Relaxed structures from a DFT study of an O vacancy near the interface of orthorhombic Hf0.5Zr0.5O2(100) on amorphous SiO2

They can include metastable forms and reference structures, such as a clean host or a free molecule. Learned potentials proposed many of the starting structures, and made any amorphous part.

A periodic cell (Hf50O347Si74Zr50), relaxed in HSE06:
521
Lattice="11.3553 11.343 0 -11.2586 11.343 0 0 0 25.8547" pbc="T T T"
O -1.613 7.979 0.025
O -1.565 19.321 0.023
O -0.101 10.248 0.059
O -0.053 21.592 0.06
O 2.888 5.997 0.163
O -6.348 7.645 0.243
O 4.961 7.644 0.242
O -4.512 12.404 0.185
O 6.797 12.403 0.185
O 2.935 17.339 0.163
O 0.353 6.779 0.324
O -4.035 8.844 0.262
O 7.274 8.845 0.261
O -1.943 13.227 0.286
O 9.365 13.226 0.287
O 0.401 18.122 0.322
O -8.852 10.919 0.383
O 2.456 10.919 0.382
O -6.354 15.477 0.414
O 4.955 15.476 0.413
Zr -2.188 4.121 0.96
Hf 1.099 4.972 0.963
Zr -8.845 13.173 0.964
Zr 2.463 13.171 0.964
Zr -2.14 15.463 0.96
Hf 1.148 16.314 0.963
Hf -7.745 9.291 1.066
Hf 3.563 9.292 1.067
Zr -0.01 8.588 1.213
Zr 0.038 19.93 1.211
Zr 4.65 5.838 1.307
Zr -4.471 10.686 1.291
Zr 6.837 10.685 1.292
Zr 4.699 17.18 1.306
Hf -3.078 7.394 1.409
Hf -0.796 11.942 1.444
Hf 10.511 11.943 1.446
Hf -5.344 14.124 1.372
Hf 5.965 14.123 1.371
Hf -3.029 18.737 1.408
O -2.515 10.747 1.757
O 8.792 10.748 1.76
O -7.017 12.96 1.793
O 4.292 12.959 1.793
O -0.394 3.709 1.851
O -4.715 6.204 1.878
O 1.862 8.458 1.894
O -0.345 15.051 1.85
O -4.666 17.547 1.879
O 1.91 19.8 1.893
O -5.989 10.09 2.413
O 5.319 10.09 2.414
O -3.57 14.669 2.438
O 7.738 14.668 2.437
O 0.93 1.09 2.466
O 2.016 3.404 2.45
O 0.98 12.432 2.464
O 2.066 14.746 2.45
O -2.418 5.61 2.593
O -1.402 7.929 2.569
O -2.369 16.952 2.592
O -1.353 19.272 2.567
O 3.201 5.585 2.66
O -7.152 7.918 2.668
O 4.157 7.917 2.667
O -0.278 10.229 2.698
O 3.25 16.928 2.659
O -0.229 21.572 2.699
O -4.784 12.366 2.754
O 6.525 12.364 2.756
O 0.706 6.154 2.939
O 0.755 17.496 2.936
O -3.82 8.697 2.962
O 7.487 8.698 2.961
O -8.293 10.748 3.037
O 3.016 10.748 3.035
O -5.965 15.393 3.006
O 5.343 15.393 3.005
O -1.513 1.63 3.11
O -1.465 12.973 3.108
Zr 0.256 2.849 3.624
Zr 2.423 7.328 3.623
Zr -6.667 11.853 3.622
Zr 4.641 11.853 3.623
Zr 0.306 14.191 3.623
Zr 2.471 18.67 3.622
Zr -4.247 5.118 3.658
Zr -2.04 9.696 3.73
Zr 9.267 9.695 3.731
Zr -4.198 16.461 3.659
Hf 3.429 4.08 4.024
Hf -1 6.301 4.023
Hf -5.655 8.594 3.969
Hf 5.652 8.595 3.97
Hf -10.05 10.883 3.991
Hf 1.258 10.882 3.989
Hf -3.307 13.157 4.027
Hf 8.001 13.157 4.029
Hf 3.48 15.423 4.023
Hf -0.95 17.642 4.022
O -0.955 4.248 4.528
O -5.467 6.54 4.478
O 5.841 6.542 4.479
O 1.261 8.798 4.51
O -3.196 11.107 4.536
O 8.115 11.108 4.545
O -7.743 13.338 4.473
O 3.568 13.338 4.473
O -0.906 15.59 4.527
O 1.311 20.143 4.509
O 0.516 1.285 5.036
O -6.236 10.347 5.032
O 5.073 10.348 5.036
O 0.566 12.627 5.031
O 2.759 5.819 5.122
O -1.729 8.097 5.06
O -3.954 14.905 5.062
O 7.355 14.905 5.058
O 2.811 17.161 5.121
O -1.68 19.437 5.055
O 1.687 3.552 5.237
O -2.828 5.829 5.224
O 1.738 14.894 5.237
O -2.777 17.168 5.223
O -7.349 8.082 5.271
O 3.957 8.082 5.268
O -0.583 10.379 5.277
O -5.055 12.639 5.348
O -0.539 21.722 5.28
O 6.254 12.639 5.35
O 0.193 6.538 5.718
O -4.33 8.831 5.666
O 6.98 8.833 5.666
O -8.824 11.098 5.718
O 2.485 11.097 5.715
O -6.564 15.613 5.713
O 4.746 15.613 5.714
O 0.248 17.88 5.712
O -2.076 13.376 5.754
O 9.231 13.376 5.759
Zr -2.198 4.088 6.302
Zr 4.578 6.348 6.286
Zr 0.08 8.634 6.274
Zr -4.447 10.891 6.292
Zr 6.861 10.894 6.296
Zr -8.947 13.146 6.289
Zr 2.365 13.145 6.29
Zr -2.146 15.427 6.302
Zr 4.629 17.69 6.287
Zr 0.129 19.974 6.273
Hf -3.182 7.434 6.595
Hf -7.654 9.684 6.615
Hf 3.653 9.685 6.616
Hf -0.889 11.981 6.613
Hf 10.415 11.98 6.62
Hf -3.134 18.773 6.59
Hf 1.365 5.139 6.661
Hf -5.398 14.228 6.667
Hf 5.912 14.228 6.67
Hf 1.419 16.483 6.658
O -4.877 6.255 7.116
O 1.926 8.578 7.136
O -4.83 17.59 7.111
O 1.974 19.919 7.137
O -0.363 3.991 7.179
O -2.627 10.855 7.182
O 8.676 10.863 7.205
O -7.124 13.104 7.194
O 4.187 13.101 7.2
O -0.31 15.342 7.174
O 0.828 1.143 7.604
O -1.411 7.969 7.642
O 0.877 12.487 7.593
O -1.362 19.301 7.631
O 3.147 5.672 7.691
O -5.903 10.249 7.653
O 5.408 10.248 7.66
O -3.631 14.787 7.719
O 7.676 14.796 7.71
O 3.197 17.018 7.691
O -2.53 5.704 7.843
O -0.27 10.229 7.828
O -2.484 17.04 7.841
O -0.222 21.565 7.827
O 1.986 3.405 7.941
O -7.035 7.994 7.872
O 4.275 7.994 7.867
O 2.041 14.749 7.94
O -4.738 12.516 7.988
O 6.573 12.518 7.989
O 0.761 6.285 8.338
O -3.783 8.592 8.318
O 7.526 8.581 8.312
O 0.813 17.631 8.336
O -1.531 1.757 8.433
O -8.241 10.839 8.371
O 3.073 10.838 8.368
O -1.482 13.118 8.419
O -6.011 15.321 8.418
O 5.298 15.323 8.419
Zr -4.361 5.228 8.912
Zr 2.506 7.444 8.881
Zr 9.224 9.749 8.887
Zr -2.079 9.752 8.885
Zr 0.231 14.237 8.949
Zr -4.315 16.576 8.911
Zr 2.551 18.789 8.881
Zr 0.177 2.894 8.955
Zr -6.513 11.994 8.962
Zr 4.804 11.985 8.967
Hf -10.087 10.839 9.144
Hf 1.226 10.835 9.147
Hf -1.092 6.433 9.181
Hf -1.042 17.769 9.174
Hf 3.427 4.048 9.347
Hf -5.598 8.719 9.287
Hf 5.714 8.728 9.282
Hf -3.322 13.283 9.352
Hf 7.989 13.271 9.367
Hf 3.48 15.39 9.351
O -5.593 6.627 9.685
O 5.715 6.632 9.68
O 1.219 8.783 9.654
O 1.264 20.137 9.654
O -0.986 4.369 9.829
O -0.933 15.712 9.827
O -2.997 11.295 9.975
O -7.72 13.324 9.99
O 3.606 13.323 10.001
O 0.622 1.222 10.121
O 0.697 12.574 10.099
O -1.7 8.172 10.229
O -6.136 10.482 10.243
O -1.642 19.504 10.221
O 2.738 5.838 10.252
O 5.138 10.47 10.265
O 2.789 17.183 10.251
O -0.592 21.739 10.345
O -2.885 5.987 10.399
O -0.585 10.395 10.363
O -3.948 15.066 10.41
O 7.355 15.065 10.419
O -2.836 17.329 10.396
O -7.41 8.215 10.545
O 3.894 8.208 10.539
O 1.611 3.554 10.627
O -5.058 12.814 10.634
O 6.28 12.794 10.63
O 1.666 14.899 10.626
O -4.277 8.979 10.937
O 7.058 8.992 10.909
O 0.015 6.572 11.009
O -6.588 15.666 11.044
O 4.72 15.665 11.048
O 0.069 17.915 11.004
O -2.147 2.228 11.136
O -9.04 10.864 11.121
O 2.271 10.865 11.118
O -2.092 13.575 11.141
Zr 4.464 6.422 11.439
Zr 0.131 8.683 11.445
Zr 4.513 17.762 11.441
Zr 0.176 20.026 11.437
Zr -2.261 4.297 11.494
Zr -9.075 12.913 11.516
Zr 2.23 12.91 11.511
Zr -2.209 15.64 11.492
Zr -4.566 10.984 11.683
Zr 6.732 10.973 11.677
Hf -1.274 11.772 11.665
Hf 10.081 11.797 11.656
Hf -3.07 7.578 11.829
Hf 1.286 16.625 11.849
Hf -3.013 18.925 11.82
Hf 1.239 5.285 11.851
O 6.395 6.415 12.142
Hf -5.345 14.411 12.11
Hf 5.962 14.406 12.114
O -4.917 6.405 12.151
O 1.818 8.261 12.285
Hf -7.956 9.515 12.309
Hf 3.354 9.521 12.304
O 1.864 19.604 12.282
O -0.437 4.011 12.517
O 8.476 11.122 12.498
O -0.389 15.354 12.513
O 0.305 1.517 12.621
O -2.853 11.149 12.593
O 0.323 12.847 12.597
O 3.011 5.846 12.825
O 3.057 17.184 12.825
O -1.416 8.207 12.878
O -0.349 10.352 12.942
O -1.362 19.55 12.874
O -0.28 21.69 12.935
O -2.525 5.827 12.987
O -7.79 12.372 12.968
O 3.514 12.371 12.968
O -2.471 17.178 12.982
O -6.148 10.423 13.077
O 5.145 10.414 13.095
O -5.176 12.636 13.138
O 6.128 12.628 13.136
O -6.684 7.768 13.171
O 4.624 7.77 13.165
O -3.801 15.189 13.224
O 7.504 15.178 13.232
O 1.905 3.321 13.275
O 1.942 14.641 13.27
Si 0.298 2.906 13.422
Si 0.331 14.23 13.408
O -4.014 8.316 13.52
O 7.291 8.335 13.499
Si -5.195 7.268 13.562
Si 6.117 7.281 13.552
O -6.714 14.795 13.574
O 4.585 14.788 13.572
O 0.809 5.872 13.77
Si -6.471 11.877 13.781
Si 4.831 11.873 13.784
O 0.854 17.214 13.767
Si -0.978 9.3 14.018
Si -0.917 20.644 14.012
Si -3.491 5.183 14.143
Si -3.439 16.535 14.137
O -8.598 9.879 14.172
O 2.696 9.888 14.165
Si 2.284 6.155 14.316
Si 2.328 17.489 14.316
Si 3.178 3.546 14.384
Si 3.216 14.874 14.38
O -4.815 6.054 14.608
O -4.757 17.415 14.601
O 0.3 8.746 14.817
O 0.355 20.087 14.818
O -0.259 2.701 14.873
O -0.224 14.031 14.86
O -2.108 9.611 15.132
O 9.207 9.616 15.123
O 2.911 4.927 15.17
O 2.532 7.473 15.187
Si 1.87 8.957 15.173
O 2.946 16.255 15.165
O 2.581 18.806 15.19
Si 1.924 20.293 15.177
O -6.508 12.032 15.407
O 4.801 12.033 15.41
O -2.616 5.01 15.486
O -8.39 13.732 15.477
O 2.912 13.721 15.478
O -2.568 16.355 15.481
O -10.901 11.654 15.989
O 0.399 11.651 15.988
Si -0.245 1.786 16.202
Si -0.203 13.126 16.196
Si -7.159 13.191 16.368
Si 4.146 13.189 16.37
O -1.791 7.367 16.461
O -6.195 14.499 16.541
O 5.106 14.501 16.543
O -1.745 18.714 16.453
Si -2.094 8.956 16.629
O -1.755 12.942 16.6
O 9.556 12.944 16.598
Si -2.043 20.303 16.621
Si -1.906 5.782 16.732
O 1.783 9.572 16.69
Si -1.858 17.129 16.727
O 1.835 20.912 16.692
O -0.513 5.024 17.063
Si 0.545 10.507 17.15
O -0.464 16.372 17.058
Si 0.598 21.85 17.149
O 0.54 2.649 17.318
O 0.586 13.995 17.305
O -3.767 14.416 17.346
O 7.537 14.414 17.341
O -3.516 9.156 17.432
O 7.793 9.162 17.425
O -0.856 9.694 17.39
O -0.805 21.039 17.384
Si -5.227 14.926 17.762
Si 6.078 14.925 17.762
O -7.593 12.754 17.873
O 3.713 12.752 17.875
Si -2.557 13.517 17.872
Si 8.748 13.517 17.868
Si -0.229 3.823 18.126
O -2.691 5.576 18.111
Si -0.178 15.168 18.118
O -2.643 16.922 18.106
O -5.175 16.501 18.155
O 6.132 16.5 18.158
O -10.452 11.332 18.511
O 0.849 11.336 18.51
O -1.574 3.103 18.709
O -3.151 12.281 18.704
O 8.153 12.279 18.698
O -1.521 14.449 18.708
Si -4.228 8.918 18.898
Si 7.082 8.921 18.892
Si -3.984 5.812 19.011
Si -3.935 17.158 19.006
O -5.713 14.092 19.055
O 5.595 14.091 19.056
O -5.841 9.062 19.19
O 5.47 9.065 19.188
O 0.657 4.333 19.346
O -4.001 7.383 19.297
O 7.309 7.386 19.29
Si -7.021 13.194 19.344
Si 4.287 13.193 19.345
O 0.711 15.679 19.337
O 1.289 6.891 19.696
O 1.338 18.236 19.695
O -3.515 9.956 19.91
O 7.798 9.956 19.906
Si 0.323 10.935 19.985
Si -2.8 11.395 20.001
Si 8.507 11.398 19.998
Si 0.371 22.279 19.985
O 0.58 9.363 20.056
O -1.231 11.215 20.13
O 10.077 11.224 20.126
O -6.574 11.876 20.136
O 4.735 11.876 20.138
O 0.621 20.705 20.059
O -3.854 5.064 20.428
Si 1.164 5.431 20.382
O -8.214 8.714 20.426
O 3.098 8.709 20.423
O -7.972 14.003 20.393
O 3.335 14.002 20.394
O -3.806 16.411 20.425
Si 1.214 16.774 20.378
Si 1.561 8.225 20.575
Si -6.609 8.794 20.616
Si 4.702 8.793 20.614
Si 1.606 19.569 20.576
O 2.63 5.087 20.928
O 2.679 16.43 20.925
O -10.259 11.755 21.153
O 1.048 11.756 21.153
O -6.183 15.689 21.239
O 5.123 15.689 21.24
O -3.267 12.213 21.287
O 8.037 12.216 21.283
Si 3.561 3.895 21.441
O -6.099 7.451 21.366
O 5.213 7.451 21.364
Si 3.608 15.238 21.441
O 0.19 5.525 21.676
O -6.24 9.943 21.7
O 5.068 9.942 21.699
Si -6.576 11.51 21.717
Si 4.731 11.508 21.718
Si -4.676 15.956 21.704
Si 6.63 15.954 21.706
O 0.239 16.865 21.672
O 1.065 7.944 22.095
O 1.111 19.286 22.096
O -4.024 14.597 22.259
O 7.279 14.595 22.264
O -7.995 11.761 22.388
O 3.312 11.759 22.387
Si -4.019 13.003 22.438
Si 7.288 13.001 22.439
O -5.514 12.409 22.536
O 5.793 12.404 22.54
Si -9.568 11.978 22.58
Si 1.739 11.977 22.579
O -4.798 5.767 22.841
Si 0.46 6.627 22.839
O -4.748 17.11 22.84
Si 0.508 17.966 22.838
Si -5.829 7.019 22.905
Si 5.481 7.019 22.904
O 3.345 3.653 23.033
O 3.392 14.997 23.033
O 1.38 2.108 23.172
O 1.429 13.45 23.171
O 4.107 6.676 23.664
O -0.894 6.768 23.7
O -10.072 10.903 23.692
O 1.235 10.902 23.692
O 4.154 18.017 23.666
O -0.848 18.106 23.698
O -5.124 8.214 23.764
O 6.184 8.214 23.763
O -3.183 12.742 23.801
O 8.127 12.739 23.801
O 1.63 6.226 23.861
O 1.677 17.566 23.86
Si 2.49 2.836 24.145
Si 2.538 14.178 24.145
Si 2.845 6.94 24.675
Si 2.891 18.282 24.675
O -7.961 13.073 24.982
O 3.347 13.073 24.982
O 2.687 8.466 25.175
O 2.733 19.808 25.175
Si -1.105 6.44 25.289
Si -5.416 8.672 25.267
Si 5.892 8.672 25.266
Si -10.161 11.087 25.278
Si 1.146 11.086 25.278
Si -3.326 13.244 25.302
Si 7.982 13.243 25.302
Si -1.057 17.782 25.287
O 1.862 3.571 25.504
O -0.617 4.798 25.546
O 1.91 14.913 25.504
O -0.569 16.14 25.546
O -6.086 10.096 25.651
O 5.222 10.096 25.652
O -3.812 14.744 25.663
O 7.497 14.743 25.661
O 0.592 1.208 25.799
O -2.654 5.893 25.837
O 0.641 12.55 25.797
O -2.606 17.236 25.836
